Relaxed structures: R-3c GaF3(10-11) on Fm-3m BaSe(100)

4 cells of GaF3(10-11) on 4 of BaSe(100), with [1-210] along [011]; the film is strained by +1.4% and −3.2% in the plane and +0.2% along its normal. The learned potential PET-MAD placed the film on the substrate, for up to three pairs of terminations. DFT then relaxed up to 6 Å on each side of the interface, with the rest of the substrate held and the rest of the film rigid, and the same atoms of each slab alone.

The interface (Ba24F120Ga40Se24), relaxed in r2SCAN+rVV10:
208
Lattice="-9.3468 0 0 -4.6734 -9.3468 0 0 0 53.76" pbc="T T F"
Se -9.345 -9.342 6.768
Se -4.672 -9.342 6.768
Ba -11.681 -7.006 6.791
Ba -7.008 -7.006 6.791
Se -9.345 -4.668 6.768
Se -4.672 -4.668 6.768
Ba -7.008 -2.333 6.791
Ba -2.334 -2.333 6.791
Ba -9.344 -9.342 10.021
Ba -4.67 -9.342 10.021
Se -11.682 -7.004 10.026
Se -7.009 -7.004 10.026
Ba -9.344 -4.668 10.021
Ba -4.67 -4.668 10.021
Se -7.008 -2.33 10.026
Se -2.335 -2.33 10.026
Ba -11.684 -7.01 13.341
Ba -7.01 -7.01 13.341
Se -9.347 -4.673 13.341
Se -4.673 -4.673 13.341
Ba -7.01 -2.337 13.341
Ba -2.337 -2.337 13.341
Se -4.673 0 13.341
Se 0 0 13.341
Se -11.684 -7.01 16.646
Se -7.01 -7.01 16.646
Ba -9.347 -4.673 16.646
Ba -4.673 -4.673 16.646
Se -7.01 -2.337 16.646
Se -2.337 -2.337 16.646
Ba -4.673 0 16.646
Ba 0 0 16.646
Ba -11.8 -6.943 19.916
Ba -6.97 -6.949 19.89
Se -9.373 -4.648 19.931
Se -4.706 -4.582 19.897
Ba -2.371 -2.314 19.93
Se -9.327 -9.277 20.011
Se -4.743 -9.328 20.04
Ba -7.017 -2.297 19.972
Se -11.932 -6.712 23.04
Ba -9.402 -4.721 23.134
Se -6.94 -6.89 23.191
Se -7.036 -2.245 23.159
Ba -9.699 -9.117 23.256
Se -2.147 -2.181 23.522
Ba -13.83 -9.106 23.622
Ba -4.81 -4.343 24.292
F -9.477 -6.673 25.041
Ga -7.732 -7.034 25.406
Ga -10.624 -2.642 25.609
F -8.957 -3.581 25.711
F -6.507 -8.433 25.767
F -9.738 -9.321 25.854
F -11.497 -4.587 25.995
F -3.762 -2.779 26.133
F -9.636 -1.029 26.099
F -7.038 -5.488 26.168
F -4.022 -8.004 26.317
F -6.321 -3.122 26.475
F -8.399 -7.559 27.144
Ga -5.336 -8.802 27.245
Ga -7.698 -3.957 27.213
F -1.492 -2.741 27.429
Ga -9.931 -8.603 27.473
Ga -3.066 -3.829 27.487
F -4.44 -5.079 27.688
F -9.16 -5.008 27.8
F -6.77 -0.324 27.8
F -2.215 -0.359 27.891
F -5.881 -7.213 28.188
F -10.726 -7.119 28.229
F -8.278 -2.499 28.261
F -3.79 -2.522 28.634
F -6.811 -4.722 28.747
F -9.155 -0.07 28.795
F -11.565 -4.732 28.918
F -4.526 -0.018 28.989
Ga -10.014 -5.696 29.327
Ga -5.337 -5.746 29.261
Ga -7.647 -1.057 29.312
Ga -3.002 -1.04 29.452
F -8.549 -6.772 29.794
F -3.84 -6.763 29.785
F -6.156 -2.078 29.8
F -1.494 -2.071 29.841
F -11.713 -8.919 30.332
F -4.73 -4.277 30.326
F -9.362 -4.239 30.337
F -6.988 -8.91 30.386
F -6.205 -6.411 30.808
F -10.845 -6.428 30.862
F -8.505 -1.742 30.854
F -3.829 -1.694 31.018
Ga -12.345 -7.45 31.345
Ga -7.671 -7.45 31.345
Ga -10.008 -2.777 31.345
Ga -5.335 -2.777 31.345
F -9.191 -8.466 31.775
F -4.518 -8.466 31.775
F -6.854 -3.792 31.775
F -2.181 -3.792 31.775
F -8.319 -5.967 32.348
F -3.645 -5.967 32.348
F -5.982 -1.293 32.348
F -1.308 -1.293 32.348
F -11.527 -8.123 32.906
F -6.854 -8.123 32.906
F -9.19 -3.45 32.906
F -4.517 -3.45 32.906
Ga -10.007 -9.143 33.341
Ga -5.334 -9.143 33.341
Ga -7.67 -4.469 33.341
Ga -2.997 -4.469 33.341
F -10.823 -5.48 33.783
F -6.149 -5.48 33.783
F -8.486 -0.806 33.783
F -3.813 -0.806 33.783
F -9.352 -7.658 34.346
F -4.679 -7.658 34.346
F -7.016 -2.985 34.346
F -2.342 -2.985 34.346
F -8.496 -5.145 34.9
F -3.822 -5.145 34.9
F -6.159 -0.472 34.9
F -1.485 -0.472 34.9
Ga -10.008 -6.169 35.339
Ga -5.335 -6.169 35.339
Ga -7.671 -1.495 35.339
Ga -2.998 -1.495 35.339
F -11.528 -7.184 35.769
F -6.854 -7.184 35.769
F -9.191 -2.511 35.769
F -4.518 -2.511 35.769
F -10.655 -4.685 36.342
F -5.982 -4.685 36.342
F -8.318 -0.012 36.342
F -3.645 -0.012 36.342
F -9.19 -6.842 36.9
F -4.517 -6.842 36.9
F -6.854 -2.168 36.9
F -2.18 -2.168 36.9
Ga -12.344 -7.861 37.334
Ga -7.67 -7.861 37.334
Ga -10.007 -3.188 37.334
Ga -5.334 -3.188 37.334
F -10.823 -8.872 37.776
F -6.15 -8.872 37.776
F -8.486 -4.198 37.776
F -3.813 -4.198 37.776
F -11.689 -6.377 38.34
F -7.016 -6.377 38.34
F -9.352 -1.704 38.34
F -4.679 -1.704 38.34
F -13.169 -8.537 38.894
F -8.496 -8.537 38.894
F -10.832 -3.864 38.894
F -6.159 -3.864 38.894
Ga -7.671 -4.887 39.332
Ga -2.998 -4.887 39.332
Ga -5.335 -0.214 39.332
Ga -0.661 -0.214 39.332
F -9.191 -5.903 39.762
F -4.518 -5.903 39.762
F -6.854 -1.23 39.762
F -2.181 -1.23 39.762
F -10.663 -8.062 40.324
F -5.968 -8.079 40.32
F -8.305 -3.406 40.32
F -3.652 -3.389 40.324
F -6.83 -5.601 40.888
F -11.502 -5.497 40.941
F -9.167 -0.927 40.888
F -4.492 -0.824 40.941
Ga -10.018 -6.598 41.325
Ga -5.332 -6.63 41.309
Ga -7.669 -1.956 41.309
Ga -3.008 -1.924 41.325
F -13.153 -7.615 41.728
F -6.143 -2.941 41.728
F -8.54 -7.643 41.825
F -1.53 -2.97 41.825
F -9.297 -5.106 42.334
F -2.287 -0.432 42.334
F -4.697 -5.212 42.372
F -7.034 -0.539 42.372
F -10.896 -7.354 42.835
F -3.886 -2.681 42.835
F -6.109 -7.359 42.885
F -8.446 -2.686 42.885
Ga -12.433 -8.402 43.327
Ga -7.618 -8.324 43.302
Ga -9.954 -3.65 43.302
Ga -5.423 -3.729 43.327
F -6.787 -4.697 43.901
F -9.124 -0.024 43.901
F -10.852 -5.164 44.233
F -3.842 -0.49 44.233
F -3.621 -6.881 44.413
F -5.958 -2.207 44.413
F -8.277 -7.375 44.625
F -10.614 -2.701 44.625
F -11.246 -8.835 44.844
F -4.236 -4.161 44.844
Ga -2.999 -5.423 45.263
Ga -5.336 -0.75 45.263
F -12.115 -5.58 46.965
F -5.105 -0.907 46.965
